Relaxed structures: Fm-3m Rh(111) on P63/mmc Zr3Al3C5(0001)

12 cells of Rh(111) on 7 of Zr3Al3C5(0001), with [1-21] along [5-4-10]; the film is strained by −4.8% and −4.8% in the plane and +2.9% along its normal. The learned potential PET-MAD placed the film on the substrate, for up to three pairs of terminations. DFT then relaxed up to 6 Å on each side of the interface, with the rest of the substrate held and the rest of the film rigid, and the same atoms of each slab alone.

The interface (Al21C35Rh72Zr21), relaxed in r2SCAN+rVV10:
149
Lattice="-1.6721 8.6887 0 -6.6886 -5.7924 0 0 0 40.32" pbc="T T F"
Al -5.02 -2.898 7.372
Al -6.692 -0.002 7.372
Al -3.348 -0.002 7.372
Al -0.003 -0.002 7.372
Al -5.02 2.894 7.372
Al -1.675 2.894 7.372
Al -3.348 5.79 7.372
C -6.692 -1.933 7.574
C -3.348 -1.933 7.574
C -5.02 0.963 7.574
C -1.675 0.963 7.574
C -6.692 3.859 7.574
C -3.348 3.859 7.574
C -1.675 6.755 7.574
Al -6.687 -1.93 9.539
Al -3.343 -1.93 9.539
Al -5.015 0.966 9.539
Al -1.671 0.967 9.539
Al -6.687 3.863 9.539
Al -3.343 3.863 9.539
Al -1.671 6.759 9.539
C -6.687 -5.791 10.42
C -5.015 -2.895 10.42
C -6.687 0.001 10.42
C -3.343 0.001 10.42
C -5.015 2.897 10.42
C -1.671 2.897 10.42
C -3.343 5.794 10.42
Zr -6.688 -3.862 11.845
Zr -5.016 -0.965 11.845
Zr -1.672 -0.965 11.845
Zr -6.689 1.931 11.845
Zr -3.344 1.931 11.845
Zr -5.016 4.827 11.845
Zr -1.672 4.827 11.845
C -6.689 -1.931 13.098
C -3.344 -1.931 13.098
C -5.016 0.965 13.098
C -1.672 0.965 13.098
C -6.689 3.862 13.098
C -3.344 3.862 13.098
C -1.672 6.758 13.098
Zr -5.012 -2.897 14.488
Zr -6.689 -0.002 14.489
Zr -3.343 0.004 14.49
Zr -8.359 2.896 14.48
Zr -5.013 2.896 14.502
Zr -1.671 2.899 14.502
Zr -3.344 5.791 14.502
C -6.685 -3.863 15.861
C -5.013 -0.964 15.858
C -1.666 -0.966 15.859
C -6.687 1.931 15.859
C -3.335 1.939 15.871
C -5.009 4.817 15.87
C -1.679 4.827 15.87
Zr -6.711 3.853 17.148
Zr -6.667 -1.926 17.163
Zr -3.354 -1.92 17.165
Zr -5.013 0.948 17.162
Zr -1.645 0.945 17.152
Zr -3.339 3.863 17.181
Zr -1.662 6.787 17.151
C -5.043 -2.88 18.561
C -6.654 0.021 18.57
C -3.336 -0.036 18.568
C -8.356 2.897 18.599
C -5.01 2.864 18.7
C -1.639 2.914 18.704
C -3.368 5.807 18.701
Al -3.268 1.791 19.387
Al -5.177 4.83 19.393
Al -1.584 4.965 19.389
Al -6.63 -3.85 19.506
Al -5.013 -0.965 19.547
Al -1.704 -0.929 19.505
Al -6.697 1.885 19.496
Rh -4.574 2.909 21.008
Rh -1.895 3.258 20.998
Rh -3.54 5.398 21.001
Rh -6.127 -1.962 21.763
Rh -3.603 -1.433 21.757
Rh -5.323 0.492 21.783
Rh -6.96 -4.346 21.903
Rh -1.125 -0.966 21.904
Rh -2.833 1.034 21.885
Rh -6.973 2.403 21.887
Rh -6.046 4.824 21.878
Rh -1.161 5.724 21.891
Rh -3.356 3.869 23.209
Rh -5.013 -0.959 24.003
Rh -5.851 -3.377 24.078
Rh -2.511 -0.478 24.072
Rh -6.688 0.963 24.07
Rh -4.179 1.503 24.087
Rh -1.717 1.979 24.087
Rh -5.806 3.396 24.091
Rh -0.881 4.322 24.065
Rh -4.984 5.768 24.072
Rh -2.533 6.215 24.112
Rh -1.671 8.685 24.096
Rh -5.586 -4.818 26.318
Rh -4.75 -2.407 26.29
Rh -2.24 -1.936 26.322
Rh -6.419 -0.478 26.279
Rh -3.914 0.003 26.285
Rh -1.412 0.485 26.307
Rh -5.581 1.944 26.323
Rh -3.082 2.437 26.304
Rh -0.576 2.901 26.308
Rh -4.73 4.347 26.289
Rh -2.252 4.815 26.304
Rh -1.401 7.239 26.315
Rh -4.479 -3.855 28.557
Rh -6.151 -1.924 28.557
Rh -3.642 -1.441 28.557
Rh -1.134 -0.959 28.557
Rh -5.314 0.49 28.557
Rh -2.806 0.972 28.557
Rh -0.298 1.455 28.557
Rh -6.987 2.42 28.557
Rh -4.479 2.903 28.557
Rh -1.97 3.386 28.557
Rh -3.642 5.316 28.557
Rh -1.134 5.799 28.557
Rh -5.864 -3.369 30.783
Rh -3.356 -2.887 30.783
Rh -5.028 -0.956 30.783
Rh -2.52 -0.473 30.783
Rh -0.011 0.01 30.783
Rh -6.7 0.975 30.783
Rh -4.192 1.458 30.783
Rh -1.684 1.94 30.783
Rh -5.864 3.389 30.783
Rh -3.356 3.871 30.783
Rh -0.848 4.354 30.783
Rh -2.52 6.285 30.783
Rh -5.587 -4.817 33.009
Rh -4.751 -2.404 33.009
Rh -2.243 -1.921 33.009
Rh -6.423 -0.473 33.009
Rh -3.915 0.01 33.009
Rh -1.407 0.492 33.009
Rh -5.587 1.94 33.009
Rh -3.079 2.423 33.009
Rh -0.571 2.906 33.009
Rh -4.751 4.354 33.009
Rh -2.243 4.837 33.009
Rh -1.407 7.25 33.009

The strained slab of Fm-3m Rh(111) alone (Rh72), relaxed in r2SCAN+rVV10:
72
Lattice="-1.6721 8.6887 0 -6.6886 -5.7924 0 0 0 25.6" pbc="T T F"
Rh -6.953 -4.347 7.201
Rh -6.117 -1.934 7.201
Rh -3.608 -1.451 7.201
Rh -7.789 -0.003 7.201
Rh -5.281 0.48 7.201
Rh -2.772 0.962 7.201
Rh -6.953 2.41 7.201
Rh -4.445 2.893 7.201
Rh -1.936 3.376 7.201
Rh -6.117 4.824 7.201
Rh -3.608 5.307 7.201
Rh -2.772 7.72 7.201
Rh -5.844 -3.38 9.428
Rh -7.516 -1.449 9.428
Rh -5.008 -0.967 9.428
Rh -2.499 -0.484 9.428
Rh -6.68 0.964 9.428
Rh -4.172 1.447 9.428
Rh -1.663 1.93 9.428
Rh -8.352 2.895 9.428
Rh -5.844 3.378 9.428
Rh -3.336 3.861 9.428
Rh -5.008 5.791 9.428
Rh -2.499 6.274 9.428
Rh -7.241 -2.896 11.662
Rh -4.732 -2.413 11.662
Rh -6.404 -0.482 11.662
Rh -3.896 0 11.662
Rh -1.388 0.483 11.662
Rh -8.077 1.448 11.662
Rh -5.568 1.931 11.662
Rh -3.06 2.414 11.662
Rh -7.241 3.862 11.662
Rh -4.732 4.345 11.662
Rh -2.224 4.827 11.662
Rh -3.896 6.758 11.662
Rh -4.464 -3.858 13.922
Rh -6.136 -1.928 13.922
Rh -3.628 -1.445 13.922
Rh -1.12 -0.962 13.922
Rh -5.3 0.486 13.922
Rh -2.792 0.969 13.922
Rh -0.283 1.451 13.922
Rh -6.972 2.417 13.922
Rh -4.464 2.899 13.922
Rh -1.956 3.382 13.922
Rh -3.628 5.313 13.922
Rh -1.12 5.796 13.922
Rh -6.685 -5.786 16.148
Rh -5.849 -3.373 16.148
Rh -3.341 -2.89 16.148
Rh -7.521 -1.442 16.148
Rh -5.013 -0.959 16.148
Rh -2.505 -0.477 16.148
Rh -6.685 0.971 16.148
Rh -4.177 1.454 16.148
Rh -1.669 1.937 16.148
Rh -5.849 3.385 16.148
Rh -3.341 3.868 16.148
Rh -2.505 6.281 16.148
Rh -5.572 -4.821 18.374
Rh -7.245 -2.89 18.374
Rh -4.737 -2.408 18.374
Rh -2.228 -1.925 18.374
Rh -6.409 -0.477 18.374
Rh -3.9 0.006 18.374
Rh -1.392 0.489 18.374
Rh -8.081 1.454 18.374
Rh -5.572 1.937 18.374
Rh -3.064 2.42 18.374
Rh -4.737 4.35 18.374
Rh -2.228 4.833 18.374

The interface (Al21C35Rh72Zr21), relaxed in r2SCAN+rVV10:
149
Lattice="-1.6721 8.6887 0 -6.6886 -5.7924 0 0 0 40.32" pbc="T T F"
Al -6.688 -3.86 7.25
Al -5.016 -0.964 7.25
Al -1.671 -0.964 7.25
Al -6.688 1.932 7.25
Al -3.344 1.932 7.25
Al -5.016 4.828 7.25
Al -1.671 4.829 7.25
C -5.015 -2.897 7.686
C -6.687 0 7.686
C -3.343 -0.001 7.686
C -8.359 2.896 7.686
C -5.015 2.896 7.686
C -1.671 2.896 7.686
C -3.343 5.792 7.686
Zr -6.69 -1.931 9.469
Zr -3.346 -1.931 9.469
Zr -5.018 0.966 9.469
Zr -1.674 0.966 9.469
Zr -6.69 3.862 9.469
Zr -3.346 3.862 9.469
Zr -1.674 6.758 9.469
C -6.69 -3.863 10.678
C -5.018 -0.967 10.678
C -1.673 -0.967 10.678
C -6.69 1.929 10.678
C -3.345 1.929 10.678
C -5.018 4.826 10.678
C -1.673 4.826 10.678
Zr -5.016 -2.896 12.076
Zr -6.689 0 12.076
Zr -3.344 0 12.076
Zr 0 0 12.076
Zr -5.016 2.896 12.076
Zr -1.672 2.896 12.076
Zr -3.344 5.792 12.076
C -6.689 -1.931 13.461
C -3.344 -1.931 13.461
C -5.016 0.965 13.461
C -1.672 0.965 13.461
C -6.689 3.862 13.461
C -3.344 3.862 13.461
C -1.672 6.758 13.461
Zr -6.683 -3.873 14.74
Zr -5.006 -0.958 14.735
Zr -1.674 -0.966 14.735
Zr -6.672 1.936 14.738
Zr -3.334 1.925 14.735
Zr -5.021 4.833 14.738
Zr -1.665 4.827 14.733
C -5.014 -2.893 16.173
C -0.009 0.002 16.173
C -5.018 2.886 16.171
C -6.674 0.017 16.262
C -3.347 -0.001 16.252
C -1.667 2.868 16.261
C -3.373 5.798 16.269
Al -6.645 -1.947 16.978
Al -3.379 3.826 16.975
Al -6.687 3.861 17.012
Al -1.678 6.804 16.976
Al -3.421 -1.9 17.081
Al -1.662 0.884 17.081
Al -4.956 1.013 17.081
C -6.658 -1.913 18.918
Al -6.683 0.024 18.923
Al -1.646 2.873 18.921
C -3.34 3.821 18.913
C -6.682 3.858 18.932
Al -3.375 5.778 18.905
C -1.705 6.772 18.914
C -3.389 -1.926 19.101
C -1.65 0.921 19.099
C -4.99 0.996 19.101
Al -5.069 -2.963 19.393
Al -8.275 2.882 19.394
Al -5.042 2.965 19.393
Al -3.342 -0.002 19.625
Rh -6.941 -1.578 20.982
Rh -2.917 3.878 20.965
Rh -1.874 6.363 20.959
Rh -5.893 1.122 21.087
Rh -1.097 1.633 21.088
Rh -4.717 5.913 21.083
Rh -4.612 -0.897 22.044
Rh -5.437 -3.377 22.062
Rh -1.937 -0.675 22.07
Rh -3.474 1.53 22.057
Rh -7.734 2.749 22.075
Rh -5.2 3.504 22.082
Rh -7.199 0.029 23.165
Rh -1.423 3.303 23.175
Rh -3.134 5.352 23.164
Rh -6.46 -4.363 24.227
Rh -3.107 -1.483 24.232
Rh -4.769 0.519 24.198
Rh -2.196 0.956 24.238
Rh -5.583 4.868 24.25
Rh -5.752 -1.885 24.287
Rh -6.384 2.386 24.259
Rh -3.785 3.007 24.301
Rh -2.191 7.552 24.3
Rh -1.687 4.822 25.383
Rh -3.357 0 26.433
Rh -6.704 3.859 26.442
Rh -6.75 -2.853 26.475
Rh -4.197 -2.412 26.453
Rh -5.935 -0.492 26.473
Rh -0.854 0.48 26.462
Rh -7.558 1.369 26.491
Rh -5.03 1.926 26.457
Rh -2.489 2.488 26.479
Rh -4.131 4.357 26.478
Rh -3.316 6.703 26.469
Rh -5.305 -3.381 28.707
Rh -6.977 -1.45 28.707
Rh -4.469 -0.967 28.707
Rh -1.961 -0.485 28.707
Rh -6.141 0.964 28.707
Rh -3.633 1.446 28.707
Rh -1.125 1.929 28.707
Rh -7.814 2.894 28.707
Rh -5.305 3.377 28.707
Rh -2.797 3.86 28.707
Rh -4.469 5.79 28.707
Rh -1.961 6.273 28.707
Rh -6.424 -4.354 30.933
Rh -5.588 -1.94 30.933
Rh -3.08 -1.458 30.933
Rh -7.26 -0.009 30.933
Rh -4.752 0.473 30.933
Rh -2.244 0.956 30.933
Rh -6.424 2.404 30.933
Rh -3.916 2.887 30.933
Rh -1.408 3.369 30.933
Rh -5.588 4.818 30.933
Rh -3.08 5.3 30.933
Rh -2.244 7.714 30.933
Rh -6.702 -2.904 33.159
Rh -4.194 -2.421 33.159
Rh -5.866 -0.49 33.159
Rh -3.358 -0.008 33.159
Rh -0.85 0.475 33.159
Rh -7.538 1.44 33.159
Rh -5.03 1.923 33.159
Rh -2.522 2.406 33.159
Rh -6.702 3.854 33.159
Rh -4.194 4.337 33.159
Rh -1.686 4.819 33.159
Rh -3.358 6.75 33.159
